Relaxed point defects in Li2Mg2Si3Te3Se6 (P1)

Each is one defect in a periodic cell, named by the atoms that it adds and removes. Nearby atoms may have rearranged, and its site needn't be the most stable one. Unless it was free, the lattice is the bulk crystal's, which may come from another functional.

One interstitial Se atom (Li8Mg8Se25Si12Te12, charge -1, atomic moments summing to 0.6 μB), loosely relaxed in r2SCAN:
65
Lattice="-7.0292 0.0025 6.6955 7.0297 0.0047 6.696 3.0647 18.4955 0.0101" pbc="T T T"
Si -1.091 1.917 2.103
Se 0.559 14.336 2.336
Te 4.625 16.686 2.348
Te 0.748 10.168 2.527
Se -2.41 0.126 2.579
Se 1.054 6.337 2.56
Se 1.075 1.847 2.664
Se 4.455 12.554 2.685
Mg 1.923 16.38 3.108
Si 5.575 14.422 3.165
Si 2.116 8.179 3.333
Li 1.862 4.145 3.547
Li 1.983 12.498 3.53
Mg -1.242 6.544 3.674
Li 0.636 18.456 5.314
Te -1.177 2.563 5.432
Se -1.946 18.375 5.525
Te -1.298 14.587 5.738
Se 2.016 16.032 5.667
Te 5.693 14.592 5.753
Se 5.12 18.326 5.828
Te 1.907 8.131 5.9
Se -1.225 10.337 5.858
Se 5.793 10.32 5.859
Se 2.306 4.132 6.036
Se 5.686 6.074 6.026
Se -4.7 4.311 6.066
Se 1.954 12.241 6.072
Se -1.374 6.228 6.21
Te 5.795 2.205 6.269
Si -2.504 4.326 6.546
Si 4.073 16.447 6.457
Si -2.791 16.521 6.481
Si 7.911 10.335 6.649
Si 4.43 4.348 6.669
Si 0.893 10.339 6.656
Li 7.533 18.035 6.736
Li 4.58 8.261 6.844
Mg -2.626 12.247 6.821
Mg -5.419 2.014 6.862
Mg 1.155 1.964 6.924
Li -2.525 8.371 6.901
Mg 4.407 12.212 6.86
Se -1.538 0.079 7.7
Te -2.492 3.896 9.112
Te 4.363 16.524 9.06
Si -1.184 1.668 9.229
Te 4.605 4.079 9.236
Se 1.063 6.358 9.208
Te 0.73 10.194 9.224
Se 0.674 14.48 9.154
Se -2.752 8.392 9.437
Se 4.263 8.375 9.396
Se 4.442 12.432 9.428
Se 0.995 2.08 9.476
Si 5.495 14.354 9.855
Si 2.099 8.198 10.015
Mg -1.327 6.387 10.167
Li 1.984 12.513 10.218
Mg 1.736 16.609 10.186
Li 1.926 4.289 10.286
Se -2.498 0.406 10.567
Te 1.895 8.136 12.582
Se 1.942 12.238 12.763
Se 2.09 16.063 12.767

One interstitial Te atom (Li8Mg8Se24Si12Te13, charge -2), loosely relaxed in r2SCAN:
65
Lattice="-7.0292 0.0025 6.6955 7.0297 0.0047 6.696 3.0647 18.4955 0.0101" pbc="T T T"
Si -1.076 1.974 2.155
Se 0.546 14.316 2.341
Te 4.521 16.613 2.338
Se 1.084 6.331 2.549
Te 0.749 10.177 2.527
Se -2.404 0.171 2.634
Se 4.437 12.497 2.703
Se 1.084 1.826 2.754
Mg 1.843 16.396 3.142
Si 5.53 14.388 3.185
Si 2.123 8.183 3.315
Li 1.984 4.127 3.509
Mg -1.26 6.527 3.572
Li 1.978 12.523 3.552
Te 4.102 0.618 3.877
Te -1.204 2.653 5.385
Li 0.74 18.448 5.459
Se -1.819 18.39 5.635
Se 2.003 15.886 5.668
Te 5.716 14.51 5.775
Te -1.329 14.552 5.755
Te 1.919 8.123 5.883
Se 5.8 10.288 5.863
Se -1.219 10.356 5.859
Se 5.147 18.181 5.906
Se 2.318 3.965 6.005
Se 5.627 6.03 5.996
Se -4.705 4.359 6.077
Se -1.399 6.353 6.103
Se 1.955 12.227 6.088
Te 5.95 2.176 6.317
Si -2.803 16.538 6.449
Si -2.489 4.434 6.481
Si 4.04 16.33 6.494
Si 4.427 4.242 6.639
Si 7.919 10.325 6.644
Si 0.897 10.326 6.662
Li 7.598 18.171 6.732
Li 4.579 8.225 6.825
Mg -2.642 12.241 6.844
Li -2.537 8.416 6.894
Mg 4.408 12.177 6.87
Mg 1.032 1.785 6.96
Mg -5.317 2.051 6.969
Se -1.164 0.045 7.682
Te -2.41 4 9.01
Te 4.299 16.407 9.092
Si -1.16 1.679 9.229
Te 4.546 4.11 9.215
Se 1.073 6.387 9.188
Te 0.721 10.209 9.231
Se 0.623 14.491 9.163
Se -2.742 8.415 9.43
Se 4.271 8.428 9.367
Se 4.465 12.352 9.443
Se 1.016 2.141 9.528
Si 5.484 14.298 9.876
Si 2.113 8.219 9.995
Mg 1.577 16.782 10.009
Mg -1.312 6.4 10.157
Li 1.999 12.543 10.196
Li 1.898 4.325 10.319
Te 1.901 8.127 12.567
Se 2.083 16.208 12.647
Se 1.938 12.232 12.748

One interstitial Te atom (Li8Mg8Se24Si12Te13, charge -1, atomic moments summing to 0.6 μB), loosely relaxed in r2SCAN:
65
Lattice="-7.0292 0.0025 6.6955 7.0297 0.0047 6.696 3.0647 18.4955 0.0101" pbc="T T T"
Si -1.122 1.922 2.121
Se 0.571 14.32 2.344
Te 4.572 16.624 2.37
Se 1.073 6.343 2.53
Te 0.742 10.172 2.522
Se -2.422 0.127 2.643
Se 1.052 1.836 2.65
Se 4.452 12.506 2.71
Si 5.565 14.379 3.178
Mg 1.885 16.371 3.159
Si 2.121 8.187 3.314
Li 1.914 4.136 3.477
Li 1.984 12.487 3.539
Mg -1.24 6.554 3.607
Te -1.196 2.612 5.393
Li 0.717 18.478 5.424
Se -1.86 18.361 5.574
Se 2.013 15.994 5.711
Se 5.799 10.312 5.847
Se -1.216 10.35 5.844
Te -1.303 14.561 5.757
Te 5.714 14.584 5.767
Te 1.911 8.138 5.88
Se 5.109 18.319 5.944
Se 2.302 4.098 5.975
Se 5.696 6.039 6
Se -4.716 4.335 6.071
Se -1.391 6.29 6.14
Se 1.967 12.243 6.077
Te 5.776 2.142 6.273
Si -2.504 4.385 6.487
Si 4.064 16.398 6.504
Si -2.767 16.519 6.486
Si 4.42 4.317 6.626
Si 7.913 10.336 6.644
Si 0.899 10.342 6.652
Mg -5.434 2.024 6.846
Li 4.587 8.239 6.819
Mg -2.633 12.229 6.843
Li 7.526 18 6.848
Mg 1.092 1.997 6.945
Li -2.53 8.4 6.887
Mg 4.416 12.192 6.87
Se -1.389 0.045 7.778
Te -2.44 3.97 9.036
Te 4.348 16.463 9.105
Si -1.122 1.745 9.24
Te 4.579 4.096 9.191
Se 1.076 6.38 9.174
Te 0.725 10.198 9.218
Se 0.657 14.44 9.151
Se -2.746 8.418 9.423
Se 4.274 8.411 9.366
Se 4.461 12.392 9.439
Se 1.055 2.132 9.517
Si 5.509 14.314 9.873
Si 2.114 8.214 9.991
Mg -1.304 6.425 10.151
Li 1.999 12.493 10.214
Mg 1.705 16.577 10.155
Li 1.926 4.346 10.305
Te -2.85 0.456 10.498
Te 1.899 8.146 12.559
Se 2.11 16.119 12.742
Se 1.944 12.241 12.76

One interstitial Li atom (Li9Mg8Se24Si12Te12, charge +1), relaxed in r2SCAN:
65
Lattice="-7.0292 0.0025 6.6955 7.0297 0.0047 6.696 3.0647 18.4955 0.0101" pbc="T T T"
Se 1.148 6.346 2.41
Se 0.655 14.503 2.356
Te 4.503 16.66 2.39
Se -2.394 0.198 2.545
Te 0.794 10.186 2.468
Se 1.064 1.969 2.626
Se 4.386 12.625 2.595
Si -1.117 1.946 3.076
Si 2.152 8.19 3.23
Si 5.575 14.463 3.172
Mg -1.195 6.438 3.442
Li 1.934 12.57 3.445
Mg 1.833 16.534 3.413
Li 1.982 4.207 3.45
Te -1.285 2.043 5.687
Te 5.74 2.044 5.687
Te -1.254 14.633 5.745
Se -1.692 18.38 5.698
Se 5.351 18.365 5.69
Te 1.973 8.153 5.789
Te 5.746 14.6 5.754
Se -4.649 4.24 5.932
Se -1.185 10.301 5.853
Se 2.371 4.229 5.96
Se -1.189 5.965 5.977
Se 5.815 5.975 5.978
Se 5.774 10.305 5.963
Se 1.978 12.28 5.974
Se 2.116 16.238 5.959
Si -2.475 4.205 6.423
Si 4.548 4.198 6.434
Si 0.952 10.367 6.55
Si -2.758 16.564 6.491
Si 4.266 16.565 6.495
Si 7.978 10.331 6.6
Li -2.404 8.176 6.68
Mg -2.592 12.264 6.707
Mg -5.662 2.021 6.765
Mg 1.372 1.997 6.772
Li 4.619 8.146 6.847
Li 7.663 18.13 6.758
Li 0.624 18.15 6.751
Mg 4.388 12.289 6.883
Te -2.439 4.022 9.035
Te 4.604 4.037 9.04
Se 1.109 6.407 9.073
Te 1.046 10.301 9.135
Se 0.644 14.447 9.08
Te 4.485 16.663 9.081
Se -2.394 0.198 9.24
Se -2.698 8.321 9.248
Se 1.066 1.988 9.328
Se 4.36 8.382 9.38
Se 4.52 12.561 9.431
Si -1.115 1.948 9.771
Si 5.591 14.475 9.857
Si 2.191 8.177 9.952
Li 1.974 4.254 10.101
Mg -1.213 6.42 10.144
Li -1.563 10.464 10.142
Mg 1.82 16.523 10.098
Li 2.09 12.659 10.226
Te 1.901 8.109 12.505
Se 2.124 16.224 12.644
Se 1.939 12.264 12.727

One interstitial Mg atom (Li8Mg9Se24Si12Te12, charge +2), relaxed in r2SCAN:
65
Lattice="-7.0292 0.0025 6.6955 7.0297 0.0047 6.696 3.0647 18.4955 0.0101" pbc="T T T"
Se 0.657 14.47 2.344
Se 1.188 6.31 2.415
Te 4.503 16.578 2.373
Se -2.405 0.14 2.537
Te 0.756 10.157 2.453
Se 1.067 1.891 2.616
Se 4.389 12.544 2.584
Si -1.113 1.877 3.066
Si 5.599 14.42 3.189
Si 2.113 8.171 3.259
Mg -1.184 6.354 3.436
Li 1.896 12.54 3.436
Mg 1.828 16.499 3.421
Li 1.974 4.123 3.465
Te -1.285 1.972 5.673
Te 5.736 1.971 5.676
Te -1.216 14.588 5.738
Se -1.697 18.322 5.692
Se 5.35 18.307 5.682
Te 1.958 8.075 5.817
Te 5.78 14.549 5.762
Se -4.647 4.194 5.917
Se -1.203 10.231 5.889
Se 2.369 4.183 5.966
Se -1.176 5.889 5.971
Se 5.817 5.902 5.974
Se 5.763 10.255 5.986
Se 1.976 12.226 5.966
Se 2.117 16.166 5.961
Si -2.474 4.129 6.409
Si 4.546 4.12 6.433
Si 0.946 10.316 6.522
Si -2.759 16.504 6.466
Si 4.265 16.516 6.487
Li -2.391 8.073 6.647
Si 8.019 10.271 6.592
Mg -2.586 12.246 6.642
Li 0.62 18.089 6.75
Mg 1.372 1.942 6.768
Mg -5.666 1.973 6.754
Li 7.665 18.058 6.751
Li 4.61 8.023 6.874
Mg 4.374 12.3 6.899
Te -2.461 3.945 9.022
Te 4.609 3.975 9.038
Se 1.103 6.372 9.053
Te 1.15 10.283 9.136
Se 0.648 14.384 9.064
Te 4.501 16.624 9.071
Se -2.402 0.137 9.236
Se 1.066 1.922 9.323
Se -2.699 8.26 9.259
Se 4.37 8.335 9.404
Se 4.554 12.49 9.442
Si -1.114 1.881 9.764
Si 5.597 14.435 9.85
Si 2.21 8.088 9.981
Li 1.977 4.187 10.083
Mg -1.211 6.288 10.142
Mg -1.5 10.383 10.122
Mg 1.83 16.48 10.084
Li 2.153 12.695 10.252
Te 1.892 8.018 12.531
Se 2.126 16.137 12.629
Se 1.927 12.227 12.735

One interstitial Si atom (Li8Mg8Se24Si13Te12, charge +4), loosely relaxed in r2SCAN:
65
Lattice="-7.0292 0.0025 6.6955 7.0297 0.0047 6.696 3.0647 18.4955 0.0101" pbc="T T T"
Se 1.255 6.358 2.311
Li 1.867 12.597 2.324
Se 0.46 14.629 2.349
Te 0.498 10.143 2.427
Te 4.377 16.557 2.474
Se -2.496 0.147 2.596
Se 0.993 1.853 2.623
Se 4.526 12.427 2.681
Se 4.178 8.792 2.87
Si -1.186 1.876 3.084
Mg -1.182 6.199 3.29
Li 1.969 4.076 3.41
Si 1.923 8.201 3.357
Si 5.589 14.507 3.351
Mg 1.718 16.548 3.553
Si 4.342 10.688 4.247
Se 2.487 11.607 5.411
Li -2.346 8.224 5.544
Se -0.926 10.409 5.611
Te -1.376 2.012 5.685
Te 5.669 2 5.667
Se -1.735 18.328 5.75
Se 5.278 18.342 5.725
Se -4.75 4.239 5.929
Se 2.3 4.195 5.915
Se -1.259 5.919 5.868
Te 1.785 7.756 5.882
Te -1.267 14.615 5.851
Te 5.784 14.628 5.896
Se 5.746 5.934 5.982
Se 5.701 10.36 6.12
Se 2.084 16.097 6.066
Si 4.471 4.123 6.405
Si -2.567 4.177 6.376
Si 1.051 10.036 6.59
Si 8.115 10.21 6.622
Mg -2.46 12.168 6.584
Si -2.821 16.55 6.55
Si 4.202 16.593 6.606
Mg -5.741 1.996 6.762
Mg 1.271 1.986 6.777
Li 0.599 18.095 6.793
Li 7.596 18.091 6.823
Li 4.483 7.924 6.93
Mg 4.375 12.507 7.081
Te 4.506 3.941 8.998
Te -2.485 4.074 9.001
Se 1.036 6.4 9.023
Te 0.971 10.284 9.115
Se 0.59 14.461 9.14
Se -2.534 0.233 9.245
Te 4.383 16.723 9.193
Se 0.983 1.934 9.329
Se 4.355 8.315 9.457
Se 4.387 12.575 9.579
Si -1.199 1.95 9.759
Si 2.144 8.135 9.913
Si 5.45 14.535 9.975
Li 1.892 4.181 10.103
Mg -1.248 6.404 10.172
Mg 1.72 16.619 10.165
Li 1.99 12.754 10.363
Te 1.827 7.978 12.476
Se 2.078 16.161 12.697
Se 2 12.223 12.909

One interstitial Si atom (Li8Mg8Se24Si13Te12, charge +3, atomic moments summing to 0.6 μB), relaxed in r2SCAN:
65
Lattice="-7.0292 0.0025 6.6955 7.0297 0.0047 6.696 3.0647 18.4955 0.0101" pbc="T T T"
Se 1.203 6.307 2.334
Li 1.873 12.616 2.313
Se 0.454 14.646 2.344
Te 0.619 10.109 2.447
Te 4.386 16.548 2.47
Se -2.487 0.165 2.584
Se 0.999 1.87 2.615
Se 4.461 12.406 2.701
Si -1.181 1.899 3.075
Mg -1.191 6.243 3.335
Si 2.071 8.145 3.257
Si 5.54 14.442 3.33
Li 1.976 4.092 3.417
Mg 1.725 16.557 3.534
Si 4.069 10.581 4.268
Se 2.341 11.913 5.638
Te -1.354 2.016 5.681
Te 5.682 2.01 5.669
Li -2.362 8.216 5.685
Se -0.986 10.389 5.671
Se 5.285 18.329 5.731
Te 1.93 7.945 5.82
Se -1.741 18.33 5.751
Se -4.709 4.236 5.915
Se 2.306 4.201 5.922
Se -1.21 5.924 5.902
Se 5.749 5.945 5.943
Te -1.283 14.61 5.857
Te 5.751 14.606 5.879
Se 5.671 10.323 6.075
Se 2.064 16.135 6.053
Si 4.481 4.148 6.392
Si -2.53 4.186 6.384
Si 1.055 10.194 6.583
Si 8.058 10.232 6.611
Si -2.825 16.544 6.552
Si 4.194 16.574 6.594
Mg -2.487 12.155 6.672
Mg -5.725 2.01 6.757
Mg 1.296 1.985 6.771
Li 0.59 18.119 6.785
Li 7.608 18.103 6.808
Li 4.569 8.003 6.942
Mg 4.43 12.417 7.112
Te 4.519 3.966 8.994
Te -2.472 4.05 8.999
Se 1.064 6.375 9.022
Te 0.925 10.249 9.135
Se 0.563 14.403 9.149
Se -2.517 0.215 9.249
Te 4.354 16.689 9.184
Se 0.993 1.93 9.323
Se -2.754 8.579 9.323
Se 4.359 8.335 9.493
Se 4.415 12.55 9.607
Si -1.189 1.939 9.759
Si 2.141 8.13 9.911
Si 5.451 14.515 9.982
Li 1.896 4.188 10.095
Mg -1.258 6.447 10.113
Mg 1.693 16.559 10.15
Li 1.98 12.655 10.333
Te 1.816 8.006 12.473
Se 2.072 16.169 12.692
Se 1.979 12.229 12.888

Se in place of one Li atom (Li7Mg8Se25Si12Te12, charge +1), loosely relaxed in r2SCAN:
64
Lattice="-7.0292 0.0025 6.6955 7.0297 0.0047 6.696 3.0647 18.4955 0.0101" pbc="T T T"
Se 0.8 14.498 2.341
Te 4.507 16.661 2.3
Se 1.096 6.347 2.431
Se -2.412 0.212 2.498
Se 1.044 1.965 2.586
Te 0.706 10.148 2.563
Se 4.462 12.475 2.571
Si -1.135 1.957 3.049
Si 5.454 14.407 3.062
Si 2.141 8.172 3.26
Li 1.959 4.198 3.423
Mg -1.257 6.505 3.431
Mg 1.851 16.579 3.384
Li 2.022 12.516 3.465
Te 5.728 14.555 5.632
Se 5.358 18.337 5.634
Se -1.704 18.353 5.636
Te -1.291 2.039 5.66
Te 5.719 2.027 5.66
Te -1.25 14.602 5.657
Te 1.962 8.091 5.839
Se -1.126 10.228 5.845
Se 5.815 10.197 5.793
Se -4.667 4.209 5.896
Se 2.352 4.208 5.939
Se 2.122 16.238 5.921
Se -1.227 5.968 5.956
Se 5.795 5.964 5.965
Se 2.049 12.257 6.053
Si -2.496 4.195 6.398
Si 4.529 4.19 6.417
Si -2.767 16.525 6.404
Si 4.286 16.527 6.429
Si 1.009 10.346 6.546
Mg -5.68 1.989 6.721
Mg 1.373 1.96 6.74
Si 7.863 10.168 6.715
Mg -2.469 12.222 6.696
Li 0.613 18.149 6.704
Li 7.664 18.099 6.71
Li -2.388 8.155 6.801
Li 4.607 8.156 6.824
Mg 4.522 12.168 6.83
Se 0.545 14.484 8.878
Te -2.45 4.003 9.007
Te 4.583 4.051 9.022
Te 4.558 16.548 9.001
Se 1.045 6.502 9.096
Se -2.364 0.157 9.199
Te 0.592 10.129 9.191
Se 1.064 1.981 9.298
Se -2.739 8.405 9.321
Se 4.297 8.489 9.382
Se 4.762 12.401 9.356
Si -1.116 1.929 9.743
Si 5.707 14.348 9.743
Si 2.169 8.215 10.045
Mg 1.899 16.483 10.011
Li 1.927 4.278 10.06
Mg -1.31 6.465 10.142
Se 1.263 12.477 10.433
Te 1.957 8.045 12.586
Se 2.113 16.184 12.553
Se 1.977 12.09 12.9

Se in place of one Li atom (Li7Mg8Se25Si12Te12, charge +3), loosely relaxed in r2SCAN:
64
Lattice="-7.0292 0.0025 6.6955 7.0297 0.0047 6.696 3.0647 18.4955 0.0101" pbc="T T T"
Se 0.603 14.394 2.332
Se 1.129 6.419 2.362
Te 0.862 10.282 2.422
Te 4.523 16.645 2.38
Se -2.433 0.156 2.514
Se 1.03 1.93 2.575
Se 4.419 12.454 2.693
Si -1.149 1.914 3.041
Si 2.197 8.217 3.193
Si 5.417 14.383 3.196
Li 1.934 4.199 3.399
Mg -1.227 6.424 3.395
Mg 1.804 16.518 3.375
Li 2.01 12.619 3.544
Te -1.316 2.008 5.644
Te 5.694 2.018 5.638
Se 5.807 10.196 5.733
Te 5.721 14.556 5.749
Se -1.747 18.342 5.655
Se 5.302 18.312 5.681
Te 1.97 8.125 5.77
Te -1.296 14.59 5.755
Se -4.673 4.233 5.85
Se 2.338 4.244 5.929
Se -1.192 5.929 5.916
Se 5.811 5.943 5.947
Se -1.136 10.234 5.928
Se 2.07 16.142 5.927
Se 1.986 12.329 6.11
Si -2.502 4.177 6.359
Si 4.518 4.176 6.396
Si 1.025 10.355 6.505
Si 4.211 16.523 6.462
Si -2.805 16.556 6.482
Si 7.868 10.136 6.586
Mg -5.71 2.026 6.708
Mg 1.336 1.999 6.728
Mg 4.473 12.148 6.717
Li 0.599 18.133 6.696
Li 7.636 18.125 6.731
Li -2.338 8.057 6.786
Li 4.624 8.095 6.792
Mg -2.443 12.219 6.847
Te -2.47 4.009 8.97
Te 4.571 4.014 8.996
Se 0.989 6.671 8.982
Se 0.54 14.456 9.045
Te 4.429 16.544 9.071
Se -2.416 0.171 9.196
Te 0.783 10.235 9.217
Se 1.04 1.959 9.288
Se -2.678 8.428 9.278
Se 4.366 8.47 9.362
Se 4.714 12.296 9.412
Si -1.143 1.938 9.728
Si 5.569 14.421 9.887
Li 1.885 4.295 9.993
Si 2.25 8.209 10.029
Mg -1.342 6.431 10.137
Se 2.147 12.538 10.207
Mg 1.79 16.573 10.161
Te 1.991 8.021 12.561
Se 1.979 12.132 12.716
Se 2.078 16.134 12.677

Se in place of one Li atom (Li7Mg8Se25Si12Te12, charge -1), relaxed in r2SCAN:
64
Lattice="-7.0292 0.0025 6.6955 7.0297 0.0047 6.696 3.0647 18.4955 0.0101" pbc="T T T"
Se 1.093 6.373 2.426
Se 0.623 14.445 2.434
Te 4.391 16.621 2.389
Te 0.757 10.194 2.492
Se 0.986 2.009 2.717
Se 4.532 12.5 2.722
Si -1.222 2.025 3.083
Si 5.575 14.432 3.176
Si 2.135 8.203 3.259
Mg 1.595 16.685 3.32
Li 1.968 4.243 3.445
Mg -1.247 6.567 3.44
Li 2.047 12.527 3.493
Te -1.525 1.985 5.688
Te 5.787 2.163 5.683
Se 5.301 18.257 5.67
Se -1.866 18.446 5.666
Te 1.91 8.053 5.823
Se -1.224 10.29 5.82
Se 5.822 10.277 5.829
Te 6.029 14.406 5.771
Te -1.358 14.576 5.8
Se 2.671 15.376 5.803
Se 1.19 17.208 5.76
Se 2.271 4.104 5.956
Se -4.725 4.263 5.978
Se 5.633 6.039 5.964
Se -1.281 6.065 5.964
Se 1.991 12.109 6.032
Si 4.446 4.213 6.444
Si -2.518 4.258 6.391
Si -2.811 16.598 6.484
Li 7.719 18.262 6.521
Si 0.888 10.245 6.624
Si 7.942 10.292 6.616
Si 4.566 16.336 6.563
Mg 1.183 1.865 6.714
Li -2.465 8.244 6.785
Li 4.552 8.256 6.807
Mg 4.446 12.184 6.844
Mg -5.655 2.034 6.875
Mg -2.595 12.199 6.857
Se 4.548 0.377 8.972
Te -2.453 4.085 9.02
Se 0.642 14.517 9.043
Te 4.558 4.157 9.055
Se 1.092 6.352 9.141
Te 4.565 16.635 9.123
Se -2.417 0.275 9.19
Te 0.72 10.165 9.192
Se 1.023 1.996 9.277
Se -2.737 8.453 9.334
Se 4.276 8.478 9.344
Se 4.458 12.512 9.4
Si -1.158 1.985 9.76
Si 5.548 14.392 9.924
Si 2.122 8.196 9.962
Mg 1.802 16.613 10.032
Mg -1.272 6.51 10.121
Li 1.974 12.548 10.146
Li 1.949 4.2 10.153
Te 1.896 8.076 12.525
Se 2.077 16.224 12.593
Se 2.014 12.16 12.704

Se in place of one Li atom (Li7Mg8Se25Si12Te12, charge -3), loosely relaxed in r2SCAN:
64
Lattice="-7.0292 0.0025 6.6955 7.0297 0.0047 6.696 3.0647 18.4955 0.0101" pbc="T T T"
Se -0.068 3.766 2.214
Se 1.075 6.634 2.288
Te 0.782 10.415 2.478
Se 0.762 14.557 2.521
Te 4.637 16.398 2.521
Se -2.31 0.335 2.665
Se 1.39 0.897 2.703
Se 4.655 12.202 2.757
Si -0.604 1.788 3.112
Mg -1.378 5.907 3.081
Si 2.109 8.359 3.151
Si 5.662 14.158 3.172
Li 2.188 12.58 3.465
Mg 1.922 16.686 3.463
Se 2.4 4.028 5.042
Te -0.995 2.023 5.713
Te 5.76 2.204 5.697
Se -1.275 5.94 5.708
Te 2.037 8.191 5.743
Se -4.545 4.024 5.761
Se -1.111 10.331 5.786
Se 5.863 10.356 5.848
Te 5.807 14.593 5.796
Se 5.626 6.027 5.853
Te -1.231 14.596 5.857
Se -1.648 18.454 5.852
Se 2.057 12.288 6.021
Se 2.223 16.342 6.021
Se 5.497 18.453 5.975
Si -2.376 4.102 6.314
Si 4.223 4.299 6.254
Li -2.384 8.139 6.622
Si 7.993 10.341 6.618
Si 1.015 10.353 6.573
Si -2.648 16.614 6.604
Si 4.386 16.62 6.57
Li 4.658 8.227 6.795
Li 0.745 18.298 6.793
Mg 1.635 2.38 6.89
Mg -2.517 12.155 6.881
Mg 4.495 12.267 6.866
Li 7.861 18.34 6.897
Mg -5.7 2.187 7.163
Te 3.601 3.957 8.603
Te -2.751 3.876 8.899
Se 0.762 6.467 9.063
Te 0.914 10.27 9.136
Se -2.752 8.521 9.205
Se 0.8 14.307 9.229
Te 4.549 16.65 9.194
Se -2.369 0.005 9.304
Se 0.858 2.006 9.342
Se 4.246 8.114 9.32
Se 4.631 12.563 9.43
Si -1.299 1.913 9.838
Si 2.059 8.13 9.883
Mg -1.616 6.402 10.038
Si 5.671 14.476 9.951
Li 1.416 4.339 10.181
Li 2.21 12.446 10.226
Mg 1.88 16.437 10.239
Te 1.912 8.099 12.476
Se 2.085 12.225 12.727
Se 2.208 16.311 12.802

Se in place of one Li atom (Li7Mg8Se25Si12Te12, charge +2, atomic moments summing to 0.6 μB), relaxed in r2SCAN:
64
Lattice="-7.0292 0.0025 6.6955 7.0297 0.0047 6.696 3.0647 18.4955 0.0101" pbc="T T T"
Se 1.105 6.386 2.342
Te 0.846 10.232 2.408
Se 0.625 14.39 2.367
Te 4.472 16.648 2.402
Se -2.444 0.174 2.519
Se 1.025 1.937 2.588
Se 4.433 12.475 2.722
Si -1.157 1.928 3.039
Si 2.182 8.18 3.178
Si 5.451 14.403 3.193
Li 1.93 4.21 3.38
Mg -1.251 6.47 3.37
Mg 1.785 16.518 3.383
Li 2.005 12.559 3.56
Te -1.327 2.02 5.645
Te 5.705 2.03 5.641
Te 1.976 8.083 5.744
Se 5.858 10.287 5.725
Se -1.735 18.345 5.677
Se 5.308 18.316 5.69
Se -1.166 10.239 5.814
Te -1.294 14.61 5.778
Te 5.711 14.556 5.767
Se -4.685 4.226 5.883
Se 2.339 4.214 5.903
Se -1.222 5.947 5.898
Se 5.794 5.952 5.923
Se 2.077 16.175 5.936
Se 1.967 12.25 6.11
Si -2.509 4.189 6.366
Si 4.515 4.186 6.384
Si 0.976 10.276 6.522
Si 4.222 16.522 6.481
Si -2.815 16.564 6.507
Si 7.938 10.198 6.556
Mg -5.702 2.013 6.727
Mg 1.33 1.99 6.723
Li -2.378 8.116 6.741
Li 4.643 8.159 6.729
Li 0.599 18.132 6.716
Li 7.635 18.154 6.736
Mg 4.435 12.152 6.752
Mg -2.388 12.196 6.888
Te -2.468 4.004 8.974
Te 4.573 4.027 8.991
Se 1.074 6.393 9.024
Se 0.53 14.503 9.025
Te 0.702 10.123 9.111
Te 4.428 16.55 9.089
Se -2.428 0.172 9.207
Se 1.033 1.922 9.281
Se -2.686 8.389 9.265
Se 4.307 8.455 9.28
Se 4.656 12.342 9.472
Si -1.149 1.929 9.728
Si 2.17 8.147 9.908
Si 5.591 14.434 9.914
Li 1.935 4.197 10.052
Mg -1.28 6.412 10.09
Mg 1.764 16.535 10.145
Se 2.348 12.818 10.41
Te 1.968 8.054 12.473
Se 2.067 16.2 12.683
Se 2.073 12.212 12.817

Se in place of one Li atom (Li7Mg8Se25Si12Te12, charge -2, atomic moments summing to 0.6 μB), loosely relaxed in r2SCAN:
64
Lattice="-7.0292 0.0025 6.6955 7.0297 0.0047 6.696 3.0647 18.4955 0.0101" pbc="T T T"
Se -0.369 3.711 2.195
Se 1.158 6.513 2.343
Te 0.748 10.337 2.463
Se 0.743 14.489 2.492
Te 4.625 16.46 2.497
Se -2.269 0.264 2.65
Se 4.611 12.303 2.746
Se 1.474 1.093 2.768
Si 2.124 8.32 3.149
Si -0.614 1.712 3.178
Mg -1.287 6.144 3.19
Si 5.645 14.231 3.194
Li 2.136 12.519 3.483
Mg 1.914 16.575 3.462
Se 2.305 4.098 5.19
Te -1.081 1.994 5.744
Te 5.736 2.188 5.655
Te 2.014 8.171 5.739
Se -1.275 5.947 5.787
Se 5.663 6.031 5.79
Se -1.118 10.338 5.78
Se 5.868 10.357 5.814
Te -1.212 14.593 5.839
Te 5.815 14.578 5.804
Se -1.684 18.435 5.829
Se -4.588 4.062 5.862
Se 5.503 18.401 5.945
Se 2.053 12.274 6.033
Se 2.219 16.304 6.02
Si 4.248 4.331 6.196
Si -2.408 4.121 6.358
Li -2.395 8.186 6.639
Si 1.003 10.345 6.575
Si 7.991 10.331 6.601
Si -2.667 16.577 6.583
Si 4.378 16.579 6.581
Mg 1.57 2.244 6.816
Li 4.655 8.24 6.756
Li 0.699 18.229 6.777
Mg -2.523 12.169 6.869
Mg 4.491 12.237 6.869
Li 7.865 18.287 6.866
Mg -5.741 2.099 7.09
Te 3.749 4.134 8.62
Te -2.675 3.905 8.938
Se 0.894 6.435 9.041
Te 0.853 10.243 9.14
Se -2.741 8.537 9.205
Se 0.763 14.343 9.206
Te 4.559 16.637 9.189
Se -2.301 0.044 9.273
Se 0.972 2.06 9.326
Se 4.288 8.261 9.316
Se 4.593 12.541 9.433
Si -1.206 1.937 9.785
Si 2.102 8.165 9.885
Si 5.657 14.441 9.939
Mg -1.509 6.45 9.967
Li 2.152 12.448 10.217
Mg 1.89 16.438 10.223
Li 1.443 4.353 10.291
Te 1.918 8.092 12.468
Se 2.072 12.222 12.728
Se 2.193 16.264 12.783
